Relaxed structures from a DFT study of the coincidence interface of Mo(001) with TiN(001)

They can include metastable forms and reference structures, such as a clean host or a free molecule. Learned potentials proposed many of the starting structures, and made any amorphous part.

A slab (Mo40N36Ti36), relaxed in r2SCAN with the first 18 atoms held:
112
Lattice="6.3013 6.3013 0 -6.3013 6.3013 0 0 0 27.9718" pbc="T T F"
Ti 0.003 2.093 21.973
Ti -2.097 4.193 21.973
N 0.003 4.193 21.973
Ti 2.104 4.193 21.973
Ti -4.198 6.294 21.973
N -2.097 6.294 21.973
Ti 0.003 6.294 21.973
N 2.104 6.294 21.973
Ti 4.204 6.294 21.973
N -4.198 8.394 21.973
Ti -2.097 8.394 21.973
N 0.003 8.394 21.973
Ti 2.104 8.394 21.973
N 4.204 8.394 21.973
N -2.097 10.495 21.973
Ti 0.003 10.495 21.973
N 2.104 10.495 21.973
N 0.003 12.595 21.973
Mo 0.178 1.21 7.229
Mo -0.115 4.03 7.236
Mo -2.925 4.31 7.233
Mo 3.355 4.356 7.208
Mo 3.013 7.149 7.22
Mo 0.225 7.483 7.213
Mo -0.151 10.278 7.199
Mo -3.249 7.184 7.266
Mo -4.688 5.75 8.623
Mo -1.573 8.863 8.631
Mo -1.546 2.588 8.658
Mo 1.618 2.598 8.678
Mo 1.598 5.733 8.655
Mo -1.539 5.753 8.691
Mo 4.771 5.763 8.664
Mo 1.63 8.905 8.672
Mo 3.172 4.207 10.247
Mo 0.043 10.473 10.185
Mo 0.004 1.051 10.26
Mo -3.085 4.137 10.266
Mo 0.032 4.175 10.27
Mo 0.076 7.307 10.253
Mo 3.182 7.316 10.281
Mo -3.118 7.313 10.355
Mo -4.817 5.617 11.642
Mo -1.42 9.013 11.634
Mo -1.505 2.628 11.805
Mo 1.565 5.698 11.79
Mo 1.637 2.562 11.925
Mo 4.74 5.75 11.884
Mo 1.633 8.858 11.909
Mo -1.577 5.777 11.958
Mo -0.04 1.351 13.438
Mo -2.843 4.079 13.436
Mo 2.86 4.242 13.432
Mo 0.128 7.052 13.429
Mo 3.263 7.242 13.413
Mo 0.032 10.451 13.389
Mo -4.045 6.422 13.821
Mo -2.238 8.23 13.814
N -0.013 2.068 15.536
N -2.122 4.168 15.539
Ti 0.008 4.192 15.518
N 2.13 4.21 15.533
N 0.029 6.319 15.536
N 0.003 10.494 15.625
Ti -2.077 2.116 15.653
Ti 2.04 2.159 15.677
Ti -2.017 6.216 15.677
Ti 2.081 6.274 15.652
N 4.171 6.326 15.659
Ti 0.044 8.442 15.743
N 2.106 8.391 15.741
Ti 2.055 10.447 15.744
Ti -2.05 10.538 15.729
Ti -0.045 12.548 15.729
N -4.203 6.282 15.801
N -2.086 8.398 15.798
Ti 0 2.1 17.741
Ti -2.088 4.19 17.75
N 0.005 4.192 17.664
Ti 2.097 4.198 17.741
N -2.093 2.096 17.761
N 2.095 2.102 17.769
N 4.193 4.201 17.785
Ti -4.19 6.303 17.787
N -2.088 6.285 17.771
Ti 0.007 6.285 17.751
N 2.101 6.29 17.761
Ti 4.18 6.318 17.81
N 6.296 6.304 17.785
Ti -2.107 8.386 17.787
N 0.009 8.386 17.796
Ti 2.127 8.37 17.815
Ti 0 10.498 17.807
N 2.112 10.489 17.796
Ti -2.089 2.099 19.889
N 0.004 2.096 19.919
Ti 2.098 2.098 19.893
Ti -4.194 4.196 19.898
N -2.094 4.192 19.92
Ti 0.004 4.193 19.879
N 2.1 4.193 19.919
Ti -6.299 6.298 19.893
N -4.197 6.296 19.943
Ti -2.091 6.287 19.894
N 0.004 6.29 19.92
Ti 2.098 6.286 19.89
N 4.201 6.297 19.945
N -2.099 8.393 19.943
Ti 0.001 8.39 19.898
Ti -2.102 10.496 19.893
N 0.003 10.495 19.941
N 2.106 8.392 19.954

A slab (Mo40N36Ti36), relaxed in r2SCAN with the first 18 atoms held:
112
Lattice="6.3013 6.3013 0 -6.3013 6.3013 0 0 0 27.9718" pbc="T T F"
Ti 0.002 2.092 21.973
Ti -2.098 4.192 21.973
N 0.002 4.192 21.973
Ti 2.103 4.192 21.973
Ti -4.199 6.293 21.973
N -2.098 6.293 21.973
Ti 0.002 6.293 21.973
N 2.103 6.293 21.973
Ti 4.203 6.293 21.973
N -4.199 8.393 21.973
Ti -2.098 8.393 21.973
N 0.002 8.393 21.973
Ti 2.103 8.393 21.973
N 4.203 8.393 21.973
N -2.098 10.493 21.973
Ti 0.002 10.493 21.973
N 2.103 10.493 21.973
N 0.002 12.594 21.973
Mo 0.179 0.84 7.225
Mo -2.943 3.962 7.216
Mo 3.354 4.016 7.225
Mo -0.151 4.346 7.218
Mo 0.233 7.138 7.216
Mo 3.034 7.461 7.223
Mo -0.143 10.638 7.202
Mo -3.263 7.457 7.254
Mo -4.667 5.738 8.628
Mo -1.544 8.861 8.628
Mo -1.522 2.569 8.65
Mo 1.607 2.587 8.665
Mo -1.553 5.747 8.674
Mo 1.626 5.716 8.65
Mo 4.745 5.751 8.681
Mo 1.609 8.886 8.672
Mo 0.037 10.458 10.184
Mo 0.009 1.026 10.256
Mo -3.086 4.11 10.256
Mo 0.033 4.161 10.258
Mo 3.168 4.186 10.256
Mo -3.114 7.308 10.339
Mo 0.084 7.28 10.256
Mo 3.184 7.312 10.285
Mo -4.805 5.608 11.633
Mo -1.414 9 11.633
Mo -1.497 2.622 11.799
Mo 1.573 5.691 11.799
Mo 1.643 2.552 11.906
Mo 4.754 5.742 11.892
Mo -1.573 5.767 11.937
Mo 1.647 8.849 11.92
Mo -0.027 1.331 13.435
Mo -2.842 4.07 13.426
Mo 2.863 4.222 13.435
Mo 0.125 7.036 13.426
Mo 3.266 7.23 13.407
Mo 0.047 10.449 13.389
Mo -4.042 6.424 13.82
Mo -2.23 8.236 13.82
N -0.01 2.062 15.534
N -2.119 4.164 15.537
Ti 0.01 4.184 15.518
N 2.132 4.205 15.534
N 0.031 6.313 15.537
Ti -2.076 2.111 15.647
Ti 2.084 6.27 15.647
N 0.006 10.489 15.624
Ti 2.042 2.152 15.682
Ti -2.016 6.211 15.677
N 4.176 6.32 15.664
Ti 0.05 8.437 15.741
N 2.108 8.388 15.741
Ti 2.059 10.446 15.741
Ti -2.047 10.538 15.73
Ti -0.043 12.543 15.73
N -4.199 6.278 15.801
N -2.083 8.393 15.801
Ti 0 2.096 17.74
N 0.006 4.188 17.664
Ti 2.098 4.194 17.74
N -2.092 2.093 17.76
N 2.096 2.098 17.77
Ti -2.087 4.185 17.75
N 4.195 4.198 17.785
Ti -4.188 6.299 17.789
N -2.087 6.281 17.771
Ti 0.009 6.281 17.75
N 2.101 6.286 17.76
Ti 4.18 6.316 17.811
N 6.297 6.301 17.785
Ti -2.105 8.383 17.789
N 0.011 8.383 17.795
Ti 2.129 8.367 17.815
Ti 0.002 10.494 17.807
N 2.113 10.485 17.795
Ti -2.09 2.097 19.89
N 0.004 2.094 19.919
Ti -4.194 4.193 19.898
N -2.094 4.19 19.92
Ti 0.004 4.191 19.879
N 2.1 4.191 19.919
N -4.197 6.293 19.943
Ti -2.09 6.284 19.893
N 0.004 6.288 19.92
Ti 2.097 6.284 19.89
N 4.201 6.295 19.946
Ti -4.203 8.398 19.893
N -2.099 8.391 19.943
Ti 0.001 8.388 19.898
Ti -2.102 10.494 19.893
N 0.003 10.493 19.942
Ti 0.002 12.598 19.893
N 2.106 8.39 19.954

A slab (Mo41N36Ti36), relaxed in r2SCAN with the first 18 atoms held:
113
Lattice="6.3013 6.3013 0 -6.3013 6.3013 0 0 0 27.9718" pbc="T T F"
Ti 0.003 2.095 21.973
Ti -2.097 4.196 21.973
N 0.003 4.196 21.973
Ti 2.103 4.196 21.973
Ti -4.198 6.296 21.973
N -2.097 6.296 21.973
Ti 0.003 6.296 21.973
N 2.103 6.296 21.973
Ti 4.204 6.296 21.973
N -4.198 8.396 21.973
Ti -2.097 8.396 21.973
N 0.003 8.396 21.973
Ti 2.103 8.396 21.973
N 4.204 8.396 21.973
N -2.097 10.497 21.973
Ti 0.003 10.497 21.973
N 2.103 10.497 21.973
N 0.003 12.597 21.973
Mo 0.116 1.931 7.084
Mo -3.04 5.085 7.088
Mo 3.247 5.103 7.115
Mo -0.24 5.434 7.089
Mo 0.137 8.211 7.08
Mo -3.373 8.566 7.096
Mo 2.914 8.588 7.091
Mo -0.218 11.722 7.097
Mo -1.629 3.676 8.547
Mo 1.513 3.702 8.509
Mo -4.774 6.821 8.547
Mo 4.648 6.836 8.51
Mo -1.658 6.853 8.515
Mo -1.633 9.983 8.549
Mo 1.495 10.006 8.518
Mo 1.532 6.817 8.553
Mo -0.062 2.113 10.092
Mo -3.206 5.254 10.146
Mo -0.097 5.265 10.134
Mo -3.21 8.392 10.134
Mo -0.051 8.4 10.077
Mo 3.084 8.448 10.138
Mo -0.041 11.559 10.137
Mo 3.097 5.254 10.176
Mo 1.391 3.57 11.551
Mo -1.648 6.829 11.628
Mo 4.787 6.965 11.551
Mo 1.52 9.995 11.633
Mo -1.664 3.716 11.814
Mo -4.788 6.84 11.763
Mo 1.604 6.751 11.783
Mo -1.697 10.053 11.774
Mo -0.004 8.338 12.904
Mo -0.074 2.138 13.34
Mo -3.322 5.387 13.299
Mo -0.171 5.502 13.366
Mo -2.893 8.361 13.354
Mo 2.845 8.538 13.383
Mo 0.009 11.236 13.372
Mo 2.207 4.326 13.772
Mo 4.052 6.167 13.777
N -0.003 2.089 15.598
Ti -2.089 6.293 15.642
N -0.035 6.259 15.567
N -2.14 8.374 15.562
Ti -0.012 8.413 15.556
N 2.132 8.425 15.571
N 0.017 10.53 15.566
Ti 2.103 10.483 15.649
Ti -2.064 2.136 15.722
Ti -0.047 4.152 15.724
Ti -6.251 6.326 15.703
N -4.174 6.263 15.654
Ti 2.009 6.376 15.667
Ti -4.239 8.341 15.705
Ti -2.047 10.43 15.678
N -2.094 4.184 15.778
N 2.083 4.19 15.767
N 4.198 6.305 15.769
N -0.002 8.396 17.708
Ti 0.003 2.088 17.807
Ti -2.113 4.206 17.823
N -0.003 4.2 17.791
Ti 2.104 4.198 17.775
Ti -4.183 6.276 17.809
N -2.1 6.295 17.754
Ti -0.008 6.302 17.769
N 2.091 6.301 17.758
Ti 4.195 6.289 17.774
N -4.191 8.387 17.774
Ti -2.097 8.39 17.763
Ti 2.092 8.4 17.769
N 4.193 8.396 17.79
N -2.097 10.49 17.76
Ti 0.002 10.491 17.762
N 2.098 10.494 17.756
N 0.006 12.584 17.773
N 0.002 2.093 19.94
Ti 0.005 4.195 19.898
N 2.105 4.196 19.94
N -4.196 6.292 19.945
Ti -2.094 6.303 19.889
N 0.001 6.297 19.928
Ti 2.096 6.301 19.886
N 4.201 6.292 19.94
Ti -4.198 8.394 19.891
N -2.098 8.397 19.926
Ti 0.001 8.396 19.889
N 2.1 8.396 19.928
Ti 4.202 8.392 19.898
Ti -2.094 10.491 19.884
N 0 10.495 19.925
Ti 2.094 10.491 19.89
Ti 0.002 12.595 19.891
N -2.102 4.198 19.959

A slab (Mo41N36Ti36), relaxed in r2SCAN with the first 18 atoms held:
113
Lattice="6.3013 6.3013 0 -6.3013 6.3013 0 0 0 27.9718" pbc="T T F"
Ti -0.004 2.103 21.973
N 2.096 2.103 21.973
Ti -2.105 4.203 21.973
N -0.004 4.203 21.973
Ti 2.096 4.203 21.973
N 4.197 4.203 21.973
Ti -4.205 6.304 21.973
N -2.105 6.304 21.973
Ti -0.004 6.304 21.973
N 2.096 6.304 21.973
Ti 4.197 6.304 21.973
N 6.297 6.304 21.973
Ti -2.105 8.404 21.973
N -0.004 8.404 21.973
Ti 2.096 8.404 21.973
N 4.197 8.404 21.973
Ti -0.004 10.505 21.973
N 2.096 10.505 21.973
Mo -2.928 3.013 7.094
Mo -0.116 3.353 7.088
Mo -6.102 6.164 7.09
Mo 0.245 6.156 7.086
Mo -3.288 6.506 7.089
Mo 3.049 6.517 7.095
Mo -2.943 9.338 7.123
Mo -0.115 9.677 7.096
Mo -1.512 1.603 8.529
Mo 1.616 1.623 8.549
Mo 1.655 4.736 8.515
Mo -4.659 4.752 8.518
Mo -1.537 4.77 8.535
Mo -1.52 7.907 8.505
Mo 1.621 7.929 8.548
Mo 4.766 4.77 8.567
Mo -3.094 3.185 10.147
Mo 0.029 3.186 10.131
Mo -6.244 6.327 10.09
Mo -3.108 6.318 10.129
Mo 0.054 6.347 10.091
Mo 3.204 6.368 10.142
Mo 0.078 9.495 10.141
Mo -3.094 9.479 10.191
Mo -1.529 1.618 11.639
Mo -4.657 4.747 11.629
Mo 1.507 4.889 11.553
Mo -1.397 7.792 11.554
Mo -1.513 4.758 11.752
Mo 1.657 7.93 11.807
Mo -4.613 7.97 11.77
Mo -1.601 10.982 11.799
Mo -6.27 6.279 12.917
Mo -2.97 3.318 13.31
Mo -3.407 6.263 13.348
Mo 0.079 6.35 13.342
Mo -0.026 2.86 13.36
Mo 3.457 6.464 13.387
Mo 0.171 9.726 13.376
Mo 2.257 4.084 13.773
Mo -2.203 8.545 13.769
Ti -0.004 0.019 15.568
N -0.024 2.14 15.568
N -2.134 4.173 15.65
N -4.167 6.283 15.561
N -0.001 6.301 15.598
N 4.164 6.337 15.576
N 0.03 10.47 15.566
Ti 2.085 10.508 15.644
Ti 2.037 2.036 15.668
Ti -0.053 4.236 15.702
Ti 4.285 4.285 15.669
Ti -2.068 6.252 15.704
Ti 2.061 6.346 15.724
Ti 0.044 8.363 15.726
Ti 4.197 8.395 15.653
N 2.098 4.215 15.766
N -2.089 8.402 15.763
N 2.088 8.395 15.779
N -0.001 0.004 17.709
N -2.102 2.103 17.757
Ti -0.005 2.1 17.766
N 2.092 2.097 17.756
N -4.205 4.205 17.755
Ti -2.122 4.187 17.808
N -0.009 4.193 17.772
Ti 2.102 4.197 17.771
N 4.205 4.21 17.759
Ti -4.207 6.3 17.763
N -2.113 6.297 17.773
Ti -0.007 6.298 17.808
N 2.104 6.305 17.791
Ti 4.204 6.309 17.772
Ti -2.109 8.408 17.772
N -0.001 8.411 17.791
Ti 2.109 8.417 17.823
Ti 0.004 10.512 17.769
Ti -0.003 0.003 19.888
Ti -2.096 2.097 19.89
N -0.002 2.102 19.926
Ti 2.092 2.098 19.886
Ti -4.21 4.212 19.89
N -2.107 4.2 19.945
Ti -0.004 4.201 19.891
N 2.098 4.2 19.939
Ti 4.203 4.209 19.887
N -4.206 6.305 19.925
Ti -2.105 6.303 19.89
N -0.005 6.303 19.94
Ti 2.098 6.3 19.898
N 4.199 6.304 19.928
N -2.107 8.405 19.939
Ti -0.008 8.405 19.898
N -0.003 10.506 19.928
N 2.099 8.407 19.959

A slab (Mo42N36Ti36), relaxed in r2SCAN with the first 18 atoms held:
114
Lattice="6.3013 6.3013 0 -6.3013 6.3013 0 0 0 27.9718" pbc="T T F"
N -0.002 0.001 21.973
N -2.102 2.102 21.973
Ti -0.002 2.102 21.973
N 2.099 2.102 21.973
N -4.203 4.202 21.973
Ti -2.102 4.202 21.973
N -0.002 4.202 21.973
Ti 2.099 4.202 21.973
N 4.199 4.202 21.973
Ti -4.203 6.303 21.973
N -2.102 6.303 21.973
Ti -0.002 6.303 21.973
N 2.099 6.303 21.973
Ti 4.199 6.303 21.973
Ti -2.102 8.403 21.973
N -0.002 8.403 21.973
Ti 2.099 8.403 21.973
Ti -0.002 10.503 21.973
Mo -0.209 1.894 6.912
Mo 0.165 5.454 6.949
Mo -2.951 8.57 6.949
Mo -3.314 5.091 6.961
Mo 3 5.103 6.971
Mo -0.155 8.25 6.972
Mo 3.281 8.572 6.952
Mo 0.167 11.686 6.952
Mo -1.575 3.697 8.353
Mo 1.575 3.678 8.351
Mo -4.708 6.83 8.353
Mo -1.584 6.821 8.402
Mo 1.589 6.844 8.407
Mo 4.698 6.802 8.366
Mo -1.561 9.994 8.407
Mo 1.567 9.972 8.409
Mo 0.001 2.105 9.896
Mo 3.143 5.246 10.018
Mo -3.15 5.255 9.997
Mo 0.003 5.296 9.998
Mo -3.109 8.408 9.998
Mo -0.011 8.394 9.98
Mo 3.114 8.408 10.001
Mo 0.003 11.519 10.001
Mo -1.459 3.556 11.445
Mo 1.452 3.556 11.449
Mo -4.848 6.946 11.445
Mo 4.845 6.949 11.45
Mo -1.668 6.736 11.568
Mo 1.66 6.743 11.576
Mo -1.662 10.064 11.576
Mo 1.665 10.07 11.585
Mo -0.007 8.398 12.749
Mo -0.003 2.1 13.239
Mo -0.008 5.641 13.359
Mo -2.764 8.397 13.359
Mo 2.754 8.405 13.357
Mo 0 11.158 13.357
Mo -2.234 4.334 13.712
Mo 2.231 4.334 13.706
Mo -4.071 6.171 13.712
Mo 4.069 6.172 13.712
Ti 0 8.405 15.332
N -0.002 2.101 15.596
N -0.002 6.288 15.57
N -2.117 8.403 15.57
N 2.114 8.404 15.57
N -0.001 10.519 15.57
Ti -0.001 0.057 15.69
Ti -2.046 2.102 15.69
Ti 2.043 2.102 15.686
Ti -0.001 4.146 15.686
N -2.105 4.204 15.744
N 2.101 4.204 15.741
N -4.201 6.3 15.744
N 4.198 6.301 15.743
Ti -2.045 6.359 15.709
Ti 2.042 6.358 15.708
Ti -2.046 10.446 15.708
Ti 2.043 10.448 15.712
N -0.002 8.403 17.729
Ti -0.001 2.102 17.821
N -4.201 4.204 17.768
Ti -2.094 4.195 17.783
N -0.002 4.215 17.779
Ti 2.091 4.195 17.78
N 4.198 4.204 17.767
Ti -4.21 6.31 17.783
N -2.103 6.302 17.767
Ti -0.001 6.327 17.78
N 2.1 6.301 17.767
Ti 4.206 6.31 17.782
N -4.19 8.403 17.779
Ti -2.078 8.403 17.78
Ti 2.074 8.403 17.78
N 4.186 8.403 17.779
Ti -0.002 10.479 17.78
N -0.002 12.591 17.779
N -0.002 2.102 19.939
Ti 2.101 2.102 19.9
N -2.105 4.206 19.94
Ti -0.002 4.205 19.9
N 2.102 4.206 19.939
N -4.199 6.299 19.94
Ti -2.098 6.307 19.878
N -0.002 6.304 19.932
Ti 2.095 6.306 19.878
N 4.196 6.299 19.94
Ti 6.299 6.3 19.9
N -2.101 8.403 19.932
Ti -0.002 8.403 19.911
N 2.098 8.403 19.932
Ti 4.197 8.403 19.9
Ti -2.099 10.499 19.878
N -0.002 10.502 19.932
Ti 2.095 10.5 19.878

A slab (Mo42N36Ti36), relaxed in r2SCAN with the first 18 atoms held:
114
Lattice="6.3013 6.3013 0 -6.3013 6.3013 0 0 0 27.9718" pbc="T T F"
Ti -0.002 2.101 21.973
N 2.098 2.101 21.973
Ti -2.103 4.202 21.973
N -0.002 4.202 21.973
Ti 2.098 4.202 21.973
N 4.199 4.202 21.973
Ti -4.203 6.302 21.973
N -2.103 6.302 21.973
Ti -0.002 6.302 21.973
N 2.098 6.302 21.973
Ti 4.199 6.302 21.973
N 6.299 6.302 21.973
Ti -2.103 8.403 21.973
N -0.002 8.403 21.973
Ti 2.098 8.403 21.973
N 4.199 8.403 21.973
Ti -0.002 10.503 21.973
N 2.098 10.503 21.973
Mo -0.222 2.321 6.913
Mo 0.154 5.131 6.951
Mo -3.313 5.412 6.972
Mo 2.973 5.427 6.96
Mo -2.965 8.248 6.95
Mo 3.27 8.246 6.951
Mo -0.167 8.567 6.973
Mo 0.153 11.365 6.95
Mo -1.615 3.715 8.367
Mo 1.581 3.686 8.353
Mo -4.738 6.837 8.351
Mo -1.573 6.823 8.407
Mo 1.554 6.846 8.409
Mo 4.714 6.819 8.353
Mo -1.597 9.997 8.401
Mo 1.577 9.973 8.407
Mo -0.01 2.109 9.896
Mo -3.17 5.269 10.019
Mo -0.008 5.297 10.001
Mo 3.14 5.261 9.997
Mo -3.12 8.409 9.998
Mo -0.022 8.423 9.98
Mo 3.103 8.409 10.001
Mo -0.008 11.521 9.998
Mo -1.466 3.565 11.45
Mo 1.443 3.568 11.446
Mo 4.832 6.958 11.446
Mo -4.859 6.958 11.451
Mo 1.654 6.746 11.585
Mo -1.672 6.75 11.576
Mo -1.679 10.08 11.568
Mo 1.65 10.072 11.576
Mo -0.017 8.418 12.748
Mo -0.011 2.111 13.239
Mo -0.007 5.655 13.357
Mo -2.771 8.416 13.358
Mo 2.745 8.407 13.357
Mo -0.015 11.172 13.358
Mo -2.239 4.338 13.713
Mo 2.224 4.341 13.713
Mo -4.077 6.176 13.705
Mo 4.06 6.177 13.713
Ti -0.004 8.405 15.33
N -0.007 2.106 15.596
N -0.006 6.292 15.571
N -2.121 8.407 15.57
N 2.108 8.406 15.571
N -0.007 10.521 15.57
Ti -0.006 0.061 15.686
Ti -2.051 2.105 15.69
Ti 2.038 2.105 15.686
N -2.108 4.207 15.743
Ti -0.006 4.15 15.69
N 2.095 4.209 15.745
N -4.205 6.304 15.741
N 4.192 6.305 15.745
Ti -2.051 6.364 15.709
Ti 2.038 6.362 15.714
Ti -2.05 10.451 15.709
Ti 2.037 10.452 15.709
N -0.005 8.406 17.73
Ti -0.004 2.103 17.82
N -4.204 4.206 17.767
Ti -2.098 4.197 17.782
N -0.005 4.218 17.779
Ti 2.088 4.197 17.783
N 4.195 4.206 17.767
Ti -4.213 6.312 17.78
N -2.107 6.303 17.767
Ti -0.005 6.33 17.781
N 2.097 6.303 17.769
Ti 4.204 6.312 17.783
N -4.193 8.405 17.779
Ti -2.081 8.405 17.78
Ti 2.07 8.406 17.781
N 4.183 8.406 17.779
Ti -0.005 10.481 17.78
N -0.005 12.593 17.779
N -0.003 2.102 19.939
Ti 2.099 2.102 19.9
N -2.107 4.207 19.94
Ti -0.004 4.205 19.9
N 2.101 4.206 19.94
N -4.201 6.3 19.939
Ti -2.101 6.307 19.878
N -0.004 6.304 19.932
Ti 2.093 6.307 19.878
N 4.194 6.3 19.94
Ti 6.298 6.301 19.9
N -2.103 8.404 19.932
Ti -0.004 8.404 19.911
N 2.096 8.404 19.932
Ti 4.196 8.404 19.9
Ti -2.1 10.5 19.878
N -0.004 10.503 19.932
Ti 2.093 10.501 19.878

A slab (Mo43N36Ti36), relaxed in r2SCAN with the first 18 atoms held:
115
Lattice="6.3013 6.3013 0 -6.3013 6.3013 0 0 0 27.9718" pbc="T T F"
Ti 0.002 2.095 21.973
Ti -2.099 4.196 21.973
N 0.002 4.196 21.973
Ti 2.102 4.196 21.973
Ti -4.199 6.296 21.973
N -2.099 6.296 21.973
Ti 0.002 6.296 21.973
N 2.102 6.296 21.973
Ti 4.203 6.296 21.973
N -4.199 8.396 21.973
Ti -2.099 8.396 21.973
N 0.002 8.396 21.973
Ti 2.102 8.396 21.973
N 4.203 8.396 21.973
N -2.099 10.497 21.973
Ti 0.002 10.497 21.973
N 2.102 10.497 21.973
N 0.002 12.597 21.973
Mo 0.175 0.754 6.634
Mo 3.443 4.023 6.634
Mo 0.607 3.59 6.658
Mo -2.553 6.75 6.664
Mo 3.667 6.832 6.854
Mo 0.602 9.897 6.909
Mo -3.013 3.257 6.964
Mo 0.94 7.211 6.964
Mo -1.029 5.227 7.876
Mo -4.175 8.373 7.891
Mo -1.015 11.514 8.013
Mo -4.147 5.241 8.144
Mo -1.043 8.345 8.144
Mo -1.093 2.132 8.245
Mo 2.066 5.29 8.245
Mo 2.089 8.41 8.872
Mo 0.658 3.539 9.631
Mo -5.687 6.901 9.565
Mo -2.712 6.909 9.621
Mo -2.703 9.885 9.565
Mo -2.203 4.091 9.981
Mo 0.106 6.4 9.981
Mo 4.105 6.394 10.073
Mo 0.154 10.345 10.071
Mo -1.215 2.111 11.239
Mo -4.174 5.087 11.216
Mo 2.086 5.413 11.239
Mo -0.89 8.371 11.216
Mo 2.11 8.389 11.346
Mo -4.187 8.384 11.489
Mo -2.042 10.536 12.15
Mo -0.037 12.541 12.15
Mo -0.052 4.249 12.151
Mo -2.032 6.229 12.17
Mo -2.383 3.917 13.487
Mo 0.281 6.581 13.487
Mo 3.93 6.569 13.484
Mo 0.275 10.224 13.477
Mo 0.064 2.094 13.697
Mo 2.103 4.134 13.697
Mo -4.201 6.35 13.696
Mo -2.152 8.398 13.696
Mo 2.103 8.395 13.768
Ti -0.014 4.211 15.529
Ti -2.084 6.281 15.532
Ti -2.081 10.512 15.532
Ti -0.013 12.58 15.532
N -2.104 4.189 15.613
N 0.009 6.301 15.613
N 4.198 6.301 15.612
N 0.009 10.49 15.609
Ti -2.067 2.092 15.682
Ti -4.2 4.227 15.682
Ti 2.105 6.264 15.682
Ti -4.199 8.396 15.71
Ti -0.029 8.398 15.682
N 0 2.095 15.763
N 2.103 4.197 15.763
N -4.199 6.294 15.762
N -2.096 8.396 15.762
N 2.102 8.396 15.8
N -0.002 4.199 17.745
N -2.094 6.292 17.745
N -2.095 10.5 17.745
N -0.001 12.593 17.745
Ti 0 2.095 17.778
N -4.199 4.198 17.777
Ti -2.089 4.204 17.775
Ti 2.102 4.197 17.778
Ti -4.199 6.294 17.778
Ti -0.007 6.286 17.775
N 2.103 6.293 17.777
Ti 4.213 6.286 17.772
N -4.199 8.396 17.801
Ti -2.097 8.396 17.778
N 0 8.396 17.777
Ti 2.103 8.396 17.819
N 4.206 8.396 17.777
Ti -0.007 10.506 17.779
Ti -2.096 2.095 19.894
N 0.001 2.095 19.935
N -2.097 4.197 19.925
Ti 0.003 4.195 19.908
N 2.103 4.196 19.935
N -4.199 6.295 19.935
Ti -2.099 6.296 19.907
N 0 6.294 19.925
Ti 2.103 6.293 19.894
N 4.205 6.294 19.925
Ti -4.199 8.396 19.9
N -2.098 8.396 19.935
Ti 0 8.397 19.894
N 2.103 8.396 19.949
Ti -2.099 10.496 19.907
N 0 10.499 19.926
Ti 2.102 10.499 19.894
Ti 0.002 12.598 19.907

A slab (Mo43N36Ti36), relaxed in r2SCAN with the first 18 atoms held:
115
Lattice="6.3013 6.3013 0 -6.3013 6.3013 0 0 0 27.9718" pbc="T T F"
Ti -0.006 2.087 21.973
Ti -2.106 4.188 21.973
N -0.006 4.188 21.973
Ti 2.095 4.188 21.973
Ti -4.207 6.288 21.973
N -2.106 6.288 21.973
Ti -0.006 6.288 21.973
N 2.095 6.288 21.973
Ti 4.195 6.288 21.973
N -4.207 8.389 21.973
Ti -2.106 8.389 21.973
N -0.006 8.389 21.973
Ti 2.095 8.389 21.973
N 4.195 8.389 21.973
N -2.106 10.489 21.973
Ti -0.006 10.489 21.973
N 2.095 10.489 21.973
N -0.006 12.59 21.973
Mo 0.47 3.712 6.642
Mo -2.592 6.774 6.645
Mo -5.803 6.752 6.667
Mo -2.57 9.985 6.667
Mo 3.542 6.941 6.949
Mo 0.647 9.836 6.946
Mo -3.023 3.269 6.965
Mo 0.913 7.204 6.965
Mo -4.207 8.389 7.841
Mo -1.058 5.24 7.886
Mo -1.057 11.54 7.946
Mo -1.012 2.106 8.159
Mo 2.076 5.194 8.159
Mo -4.19 5.277 8.164
Mo -1.095 8.372 8.164
Mo 2.098 8.385 8.901
Mo 0.633 3.549 9.615
Mo -5.67 6.923 9.6
Mo -2.748 6.93 9.617
Mo -2.741 9.852 9.6
Mo -2.221 4.073 9.971
Mo 0.109 6.403 9.971
Mo 4.076 6.407 10.056
Mo 0.113 10.371 10.054
Mo -1.222 2.103 11.217
Mo -4.191 5.072 11.219
Mo 2.079 5.404 11.217
Mo -0.89 8.372 11.219
Mo 2.095 8.388 11.361
Mo -4.208 8.39 11.55
Mo -0.065 4.247 12.163
Mo -2.046 6.228 12.162
Mo -2.053 10.542 12.16
Mo -0.059 12.537 12.16
Mo -2.387 3.907 13.485
Mo 0.275 6.569 13.485
Mo 3.919 6.564 13.48
Mo 0.271 10.212 13.481
Mo 0.038 2.087 13.697
Mo 2.095 4.144 13.697
Mo -4.207 6.332 13.697
Mo -2.151 8.389 13.697
Mo 2.095 8.389 13.775
Ti -0.021 4.203 15.528
Ti -2.091 6.273 15.527
Ti -2.091 10.505 15.529
Ti -0.022 12.574 15.529
N -2.113 4.182 15.612
N 0 6.295 15.612
N 4.188 6.295 15.611
N 0.001 10.483 15.611
Ti -2.073 2.086 15.683
Ti -4.208 4.221 15.683
Ti 2.096 6.255 15.683
Ti -4.207 8.389 15.703
Ti -0.039 8.39 15.683
N -0.007 2.088 15.763
N 2.094 4.189 15.763
N -4.207 6.287 15.763
N -2.105 8.389 15.763
N 2.095 8.389 15.803
N -0.01 4.192 17.745
N -2.103 6.284 17.745
N -2.103 10.493 17.745
N -0.01 12.586 17.745
Ti -0.007 2.088 17.776
Ti -2.097 4.197 17.776
Ti 2.094 4.189 17.776
Ti -4.207 6.287 17.776
Ti -0.015 6.279 17.776
N 2.095 6.285 17.778
Ti 4.204 6.279 17.776
N -4.207 8.389 17.798
Ti -2.105 8.389 17.776
N -0.009 8.389 17.778
Ti 2.094 8.389 17.819
N 4.198 8.389 17.778
Ti -0.015 10.499 17.775
N 2.094 10.492 17.778
N -0.006 2.087 19.935
N -2.105 4.19 19.925
Ti -0.005 4.187 19.907
N 2.095 4.188 19.935
N -4.207 6.288 19.935
Ti -2.107 6.289 19.908
N -0.008 6.287 19.925
Ti 2.095 6.286 19.893
N 4.197 6.286 19.926
Ti -4.207 8.389 19.9
N -2.106 8.389 19.935
Ti -0.009 8.389 19.893
N 2.094 8.389 19.95
Ti 4.198 8.389 19.893
Ti -2.107 10.489 19.907
N -0.008 10.491 19.926
Ti 2.094 10.492 19.893
Ti -0.005 12.59 19.907
